Relaxed structures: Fm-3m TiN(100) on P-3m1 Rb2PtC2(10-10)

13 cells of TiN(100) on 4 of Rb2PtC2(10-10), with [05-1] along [0001]; the film is strained by −0.8% and −3.8% in the plane and +1.0% along its normal. The learned potential PET-MAD placed the film on the substrate, for up to three pairs of terminations. DFT then relaxed up to 6 Å on each side of the interface, with the rest of the substrate held and the rest of the film rigid, and the same atoms of each slab alone.

The interface (40 C, 78 N, 20 Pt, 40 Rb and 78 Ti atoms), relaxed in r2SCAN+rVV10:
256
Lattice="10.3811 0 0 0 10.7036 0 0 0 50.4" pbc="T T F"
Rb 1.634 2.676 7.639
Rb 6.825 2.676 7.639
Rb 1.634 8.028 7.639
Rb 6.825 8.028 7.639
Pt 4.974 5.344 9.041
Pt 10.165 5.344 9.041
Pt 4.974 10.695 9.041
Pt 10.165 10.695 9.041
C 1.748 5.347 9.077
C 3.013 5.347 9.06
C 6.939 5.347 9.077
C 8.204 5.347 9.06
C 1.748 10.699 9.077
C 3.013 10.699 9.06
C 6.939 10.699 9.077
C 8.204 10.699 9.06
Rb 3.738 2.674 10.639
Rb 8.928 2.674 10.639
Rb 3.738 8.025 10.639
Rb 8.928 8.025 10.639
Rb 1.412 0.001 12.118
Rb 6.603 0.001 12.118
Rb 1.412 5.353 12.118
Rb 6.603 5.353 12.118
Pt 0 2.676 13.659
C 1.96 2.676 13.659
C 3.23 2.676 13.659
Pt 5.191 2.676 13.659
C 7.151 2.676 13.659
C 8.421 2.676 13.659
Pt 0 8.028 13.659
C 1.96 8.028 13.659
C 3.23 8.028 13.659
Pt 5.191 8.028 13.659
C 7.151 8.028 13.659
C 8.421 8.028 13.659
Rb 3.723 0 15.204
Rb 8.914 0 15.204
Rb 3.723 5.352 15.204
Rb 8.914 5.352 15.204
Rb 1.467 2.676 16.749
Rb 6.658 2.676 16.749
Rb 1.467 8.028 16.749
Rb 6.658 8.028 16.749
Pt 0 0 18.294
C 1.96 0 18.294
C 3.23 0 18.294
Pt 5.191 0 18.294
C 7.151 0 18.294
C 8.421 0 18.294
Pt 0 5.352 18.294
C 1.96 5.352 18.294
C 3.23 5.352 18.294
Pt 5.191 5.352 18.294
C 7.151 5.352 18.294
C 8.421 5.352 18.294
Rb 3.723 2.676 19.839
Rb 8.914 2.676 19.839
Rb 3.723 8.028 19.839
Rb 8.914 8.028 19.839
Rb 1.467 0 21.384
Rb 6.658 0 21.384
Rb 1.467 5.352 21.384
Rb 6.658 5.352 21.384
Pt 0 2.676 22.929
C 1.96 2.676 22.929
C 3.23 2.676 22.929
Pt 5.191 2.676 22.929
C 7.151 2.676 22.929
C 8.421 2.676 22.929
Pt 0 8.028 22.929
C 1.96 8.028 22.929
C 3.23 8.028 22.929
Pt 5.191 8.028 22.929
C 7.151 8.028 22.929
C 8.421 8.028 22.929
Rb 3.738 0 24.502
Rb 8.925 -0.001 24.508
Rb 3.739 5.356 24.498
Rb 8.922 5.357 24.509
Rb 1.425 2.68 25.99
Rb 6.633 2.685 25.997
Rb 1.442 8.031 25.994
Rb 6.639 8.037 25.998
Pt 5.356 0 27.618
C 7.315 0.003 27.624
C 8.586 0.001 27.604
Pt 0.17 5.363 27.622
C 2.129 5.364 27.612
C 3.399 5.372 27.579
Pt 5.36 5.372 27.607
C 7.319 5.37 27.625
C 8.59 5.367 27.603
Pt 0.165 10.702 27.633
C 2.124 10.701 27.622
C 3.395 10.7 27.588
Rb 3.595 2.688 28.87
Rb 8.794 2.68 28.93
Rb 3.593 8.036 28.93
Rb 8.802 8.036 28.963
N 1.975 0.174 31.949
N 5.968 0.997 31.945
N 9.956 1.826 31.913
N 3.572 2.643 31.906
N 7.568 3.463 31.91
N 1.178 4.29 31.942
N 9.162 5.942 31.939
N 2.779 6.765 31.918
N 6.77 7.582 31.918
N 0.372 8.407 31.916
N 4.364 9.224 31.918
N 8.36 10.048 31.935
N 5.169 5.111 31.953
Ti 3.973 0.574 32.111
Ti 7.958 1.394 32.133
Ti 1.569 2.229 32.124
Ti 5.575 3.057 32.125
Ti 9.567 3.895 32.133
Ti 3.172 4.713 32.116
Ti 7.165 5.522 32.101
Ti 0.779 6.345 32.101
Ti 4.78 7.16 32.135
Ti 2.364 8.828 32.137
Ti 6.363 9.646 32.104
Ti 10.359 10.469 32.091
Ti 8.761 7.994 32.164
Ti 1.972 0.175 34.15
N 3.97 0.584 34.104
N 7.963 1.407 34.114
Ti 9.959 1.819 34.145
N 1.575 2.232 34.108
Ti 3.572 2.643 34.141
N 5.569 3.054 34.109
Ti 7.566 3.468 34.146
N 9.562 3.879 34.114
N 3.173 4.702 34.107
N 7.166 5.524 34.102
N 0.777 6.35 34.102
Ti 2.771 6.761 34.146
N 4.769 7.17 34.115
N 8.762 7.995 34.131
Ti 0.378 8.408 34.149
N 2.373 8.819 34.115
Ti 4.371 9.229 34.146
N 6.366 9.64 34.102
Ti 8.363 10.054 34.149
N 10.358 10.466 34.098
Ti 5.965 0.995 34.151
Ti 1.178 4.292 34.151
Ti 5.171 5.112 34.152
Ti 9.162 5.937 34.15
Ti 6.765 7.583 34.151
Ti 3.97 0.585 36.207
Ti 7.963 1.408 36.208
Ti 1.575 2.232 36.207
Ti 5.568 3.054 36.208
Ti 9.562 3.878 36.208
Ti 3.173 4.701 36.208
Ti 7.165 5.523 36.209
Ti 0.778 6.348 36.208
Ti 4.769 7.17 36.208
Ti 8.762 7.995 36.211
Ti 2.374 8.819 36.208
Ti 6.365 9.642 36.208
Ti 10.359 10.466 36.208
N 1.974 0.173 36.28
N 5.967 0.996 36.281
N 9.96 1.82 36.278
N 3.571 2.643 36.277
N 7.564 3.466 36.279
N 1.176 4.29 36.28
N 5.169 5.113 36.282
N 9.162 5.936 36.281
N 2.773 6.76 36.279
N 6.766 7.582 36.28
N 0.377 8.407 36.28
N 4.369 9.23 36.279
N 8.362 10.054 36.281
Ti 1.974 0.174 38.396
N 3.971 0.584 38.363
Ti 5.967 0.997 38.396
N 7.964 1.407 38.363
Ti 9.96 1.82 38.396
N 1.576 2.23 38.363
Ti 3.571 2.644 38.396
N 5.568 3.054 38.363
Ti 7.564 3.467 38.396
N 9.561 3.877 38.363
Ti 1.176 4.29 38.396
N 3.173 4.7 38.363
Ti 5.168 5.114 38.396
N 7.165 5.524 38.363
Ti 9.161 5.937 38.396
N 0.777 6.347 38.363
Ti 2.773 6.76 38.396
N 4.77 7.17 38.363
Ti 6.766 7.584 38.396
N 8.762 7.994 38.363
Ti 0.377 8.407 38.396
N 2.374 8.817 38.363
Ti 4.37 9.231 38.396
N 6.367 9.64 38.363
Ti 8.363 10.054 38.396
N 10.36 10.464 38.363
N 1.973 0.171 40.51
Ti 3.968 0.583 40.487
N 5.966 0.994 40.51
Ti 7.961 1.406 40.487
N 9.959 1.817 40.51
Ti 1.573 2.229 40.487
N 3.57 2.641 40.51
Ti 5.565 3.053 40.487
N 7.563 3.464 40.51
Ti 9.558 3.876 40.487
N 1.175 4.287 40.51
Ti 3.17 4.699 40.487
N 5.168 5.111 40.51
Ti 7.162 5.523 40.487
N 9.16 5.934 40.51
Ti 0.774 6.346 40.487
N 2.772 6.757 40.51
Ti 4.767 7.17 40.487
N 6.765 7.581 40.51
Ti 8.76 7.993 40.487
N 0.376 8.404 40.51
Ti 2.371 8.816 40.487
N 4.369 9.227 40.51
Ti 6.364 9.639 40.487
N 8.362 10.051 40.51
Ti 10.357 10.463 40.487
Ti 1.973 0.171 42.514
Ti 5.966 0.994 42.514
Ti 9.959 1.818 42.514
Ti 3.57 2.641 42.514
Ti 7.563 3.464 42.514
Ti 1.175 4.288 42.514
Ti 5.167 5.111 42.514
Ti 9.16 5.934 42.514
Ti 2.772 6.758 42.514
Ti 6.764 7.581 42.514
Ti 0.376 8.405 42.514
Ti 4.369 9.228 42.514
Ti 8.362 10.051 42.514
N 3.97 0.585 42.725
N 7.962 1.408 42.725
N 1.574 2.232 42.725
N 5.567 3.055 42.725
N 9.559 3.878 42.725
N 3.171 4.702 42.725
N 7.164 5.525 42.725
N 0.775 6.348 42.725
N 4.768 7.172 42.725
N 8.761 7.995 42.725
N 2.373 8.818 42.725
N 6.365 9.642 42.725
N 10.358 10.465 42.725

The strained slab of Fm-3m TiN(100) alone (78 N and 78 Ti atoms), relaxed in r2SCAN+rVV10:
156
Lattice="10.3811 0 0 0 10.7036 0 0 0 24" pbc="T T F"
N 1.976 0.174 6.615
N 5.968 0.997 6.615
N 9.961 1.821 6.615
N 3.573 2.644 6.615
N 7.565 3.467 6.615
N 1.177 4.291 6.615
N 5.17 5.114 6.615
N 9.162 5.937 6.615
N 2.774 6.761 6.615
N 6.767 7.584 6.615
N 0.379 8.407 6.615
N 4.371 9.231 6.615
N 8.364 10.054 6.615
Ti 3.972 0.586 6.809
Ti 7.965 1.409 6.81
Ti 1.576 2.232 6.81
Ti 5.569 3.056 6.809
Ti 9.562 3.879 6.81
Ti 3.174 4.702 6.81
Ti 7.166 5.526 6.81
Ti 0.778 6.349 6.81
Ti 4.771 7.172 6.81
Ti 8.763 7.996 6.81
Ti 2.375 8.819 6.81
Ti 6.368 9.642 6.81
Ti 10.36 10.466 6.81
Ti 1.976 0.174 8.841
N 3.972 0.586 8.795
Ti 5.968 0.998 8.841
N 7.965 1.409 8.795
Ti 9.961 1.821 8.841
N 1.576 2.232 8.795
Ti 3.573 2.644 8.841
N 5.569 3.056 8.795
Ti 7.566 3.468 8.841
N 9.562 3.879 8.795
Ti 1.177 4.291 8.841
N 3.174 4.702 8.795
Ti 5.17 5.114 8.841
N 7.166 5.526 8.795
Ti 9.163 5.938 8.841
N 0.778 6.349 8.795
Ti 2.774 6.761 8.841
N 4.771 7.173 8.795
Ti 6.767 7.584 8.841
N 8.763 7.996 8.795
Ti 0.379 8.408 8.841
N 2.375 8.819 8.795
Ti 4.371 9.231 8.841
N 6.368 9.643 8.795
Ti 8.364 10.054 8.841
N 10.36 10.466 8.795
Ti 3.972 0.586 10.891
Ti 7.965 1.409 10.891
Ti 1.577 2.232 10.891
Ti 5.569 3.056 10.891
Ti 9.562 3.879 10.891
Ti 3.174 4.702 10.891
Ti 7.167 5.526 10.892
Ti 0.778 6.349 10.892
Ti 4.771 7.173 10.891
Ti 8.764 7.995 10.891
Ti 2.375 8.819 10.892
Ti 6.368 9.643 10.891
Ti 10.361 10.466 10.891
N 1.976 0.174 10.971
N 5.969 0.997 10.97
N 9.962 1.821 10.971
N 3.573 2.644 10.971
N 7.566 3.467 10.97
N 1.178 4.291 10.97
N 5.17 5.114 10.97
N 9.163 5.937 10.97
N 2.775 6.761 10.97
N 6.767 7.584 10.97
N 0.379 8.407 10.97
N 4.372 9.231 10.97
N 8.364 10.054 10.97
Ti 1.976 0.175 13.086
N 3.973 0.585 13.053
Ti 5.968 0.998 13.086
N 7.965 1.408 13.053
Ti 9.961 1.822 13.086
N 1.577 2.232 13.053
Ti 3.573 2.645 13.086
N 5.57 3.055 13.053
Ti 7.566 3.468 13.086
N 9.563 3.878 13.053
Ti 1.177 4.292 13.086
N 3.174 4.702 13.053
Ti 5.17 5.115 13.086
N 7.167 5.525 13.053
Ti 9.163 5.938 13.086
N 0.779 6.348 13.053
Ti 2.774 6.762 13.086
N 4.771 7.172 13.053
Ti 6.767 7.585 13.086
N 8.764 7.995 13.053
Ti 0.379 8.408 13.086
N 2.376 8.819 13.053
Ti 4.371 9.232 13.086
N 6.368 9.642 13.053
Ti 8.364 10.055 13.086
N 10.361 10.465 13.053
N 1.975 0.172 15.2
Ti 3.97 0.584 15.177
N 5.967 0.995 15.2
Ti 7.962 1.407 15.177
N 9.96 1.819 15.2
Ti 1.574 2.231 15.177
N 3.572 2.642 15.2
Ti 5.567 3.054 15.177
N 7.565 3.465 15.2
Ti 9.56 3.877 15.177
N 1.176 4.289 15.2
Ti 3.171 4.701 15.177
N 5.169 5.112 15.2
Ti 7.164 5.524 15.177
N 9.162 5.935 15.2
Ti 0.776 6.347 15.177
N 2.773 6.759 15.2
Ti 4.768 7.171 15.177
N 6.766 7.582 15.2
Ti 8.761 7.994 15.177
N 0.378 8.405 15.2
Ti 2.373 8.818 15.177
N 4.37 9.229 15.2
Ti 6.365 9.641 15.177
N 8.363 10.052 15.2
Ti 10.358 10.464 15.177
Ti 1.975 0.172 17.203
Ti 5.967 0.996 17.203
Ti 9.96 1.819 17.203
Ti 3.572 2.642 17.203
Ti 7.564 3.466 17.203
Ti 1.176 4.289 17.203
Ti 5.169 5.112 17.203
Ti 9.162 5.936 17.203
Ti 2.773 6.759 17.203
Ti 6.766 7.582 17.203
Ti 0.378 8.406 17.203
Ti 4.37 9.229 17.203
Ti 8.363 10.053 17.203
N 3.971 0.586 17.414
N 7.964 1.409 17.414
N 1.575 2.233 17.414
N 5.568 3.056 17.414
N 9.561 3.88 17.414
N 3.172 4.703 17.414
N 7.165 5.526 17.414
N 0.777 6.35 17.414
N 4.77 7.173 17.414
N 8.762 7.996 17.414
N 2.374 8.82 17.414
N 6.367 9.643 17.414
N 10.359 10.466 17.414
